Relaxed structures: Pm-3m Ca3SnO(110) on Pm-3m Ca3BiN(110)

1 cell of Ca3SnO(110) on 1 of Ca3BiN(110), with [001] along [001]; the film is strained by +1.4% and +1.4% in the plane and −0.5% along its normal. The learned potential PET-MAD placed the film on the substrate, for up to three pairs of terminations. DFT then relaxed up to 6 Å on each side of the interface, with the rest of the substrate held and the rest of the film rigid, and the same atoms of each slab alone.

The interface (7 Bi, 42 Ca, 7 N, 7 O and 7 Sn atoms), relaxed in r2SCAN+rVV10:
70
Lattice="4.8769 0 0 0 6.897 0 0 0 60.48" pbc="T T F"
Ca 2.435 5.337 6.76
Ca 0.001 3.282 8.079
N 2.434 3.603 8.119
Bi 4.875 6.813 8.113
Ca 2.44 1.623 9.642
Ca 2.439 5.089 9.951
Ca 0.001 0.014 11.533
Bi 4.874 3.398 11.549
N 2.437 0.005 11.551
Ca 2.438 1.724 13.241
Ca 2.438 5.173 13.241
Bi 0 0 14.965
Ca 0 3.449 14.965
N 2.438 3.449 14.965
Ca 2.438 1.724 16.689
Ca 2.438 5.173 16.689
Ca 0 0 18.414
N 2.438 0 18.414
Bi 0 3.449 18.414
Ca 2.438 1.724 20.138
Ca 2.438 5.173 20.138
Bi 0 0 21.862
Ca 0 3.449 21.862
N 2.438 3.449 21.862
Ca 2.438 1.724 23.587
Ca 2.438 5.173 23.587
Bi 4.876 3.448 25.299
N 2.438 6.896 25.304
Ca 4.876 6.896 25.304
Ca 2.437 1.725 27.017
Ca 2.437 5.17 27.017
N 2.436 3.446 28.729
Bi 4.874 6.895 28.747
Ca 4.875 3.447 28.766
Ca 2.436 1.786 30.437
Ca 2.436 5.104 30.44
O 2.435 6.895 32.14
Sn 4.873 3.446 32.154
Ca 4.874 6.895 32.169
Ca 2.436 1.724 33.822
Ca 2.435 5.17 33.822
O 2.434 3.447 35.52
Ca 4.873 3.447 35.519
Sn 4.873 6.896 35.513
Ca 2.434 1.724 37.199
Ca 2.434 5.173 37.199
O 2.434 0 38.892
Ca 4.873 0 38.892
Sn 4.873 3.448 38.892
Ca 2.434 1.724 40.584
Ca 2.434 5.173 40.584
Sn 4.873 0 42.276
O 2.434 3.448 42.276
Ca 4.873 3.448 42.276
Ca 2.434 1.724 43.968
Ca 2.434 5.173 43.968
O 2.434 0 45.661
Ca 4.873 0 45.661
Sn 4.873 3.448 45.661
Ca 2.434 1.724 47.353
Ca 2.434 5.173 47.353
O 2.431 3.453 48.998
Ca 4.872 3.49 49.03
Sn 4.87 6.86 49.013
Ca 2.433 1.649 50.574
Ca 2.436 5.086 50.945
O 2.426 0.223 52.395
Sn 4.87 3.376 52.357
Ca 4.871 6.834 52.415
Ca 2.43 2.069 53.74

The strained slab of Pm-3m Ca3SnO(110) alone (21 Ca, 7 O and 7 Sn atoms), relaxed in r2SCAN+rVV10:
35
Lattice="4.8769 0 0 0 6.897 0 0 0 36" pbc="T T F"
Ca 2.431 2.057 6.543
O 2.433 0.228 7.9
Sn 4.87 3.383 7.901
Ca 4.868 6.843 7.892
Ca 2.432 5.1 9.331
Ca 2.432 1.645 9.7
Ca 4.87 3.48 11.248
Sn 4.871 6.847 11.233
O 2.433 3.443 11.262
Ca 2.434 1.725 12.923
Ca 2.434 5.174 12.923
O 2.434 0.001 14.615
Ca 4.872 0.001 14.615
Sn 4.872 3.45 14.615
Ca 2.434 1.725 16.307
Ca 2.434 5.174 16.307
Sn 4.872 0.001 18
O 2.434 3.45 18
Ca 4.872 3.45 18
Ca 2.434 1.725 19.692
Ca 2.434 5.174 19.692
O 2.434 0.001 21.384
Ca 4.872 0.001 21.384
Sn 4.872 3.45 21.384
Ca 2.434 1.725 23.076
Ca 2.434 5.174 23.076
O 2.431 3.454 24.722
Sn 4.869 6.862 24.736
Ca 4.872 3.492 24.753
Ca 2.433 1.65 26.298
Ca 2.435 5.087 26.668
O 2.425 0.224 28.118
Sn 4.87 3.378 28.081
Ca 4.871 6.836 28.139
Ca 2.429 2.07 29.464
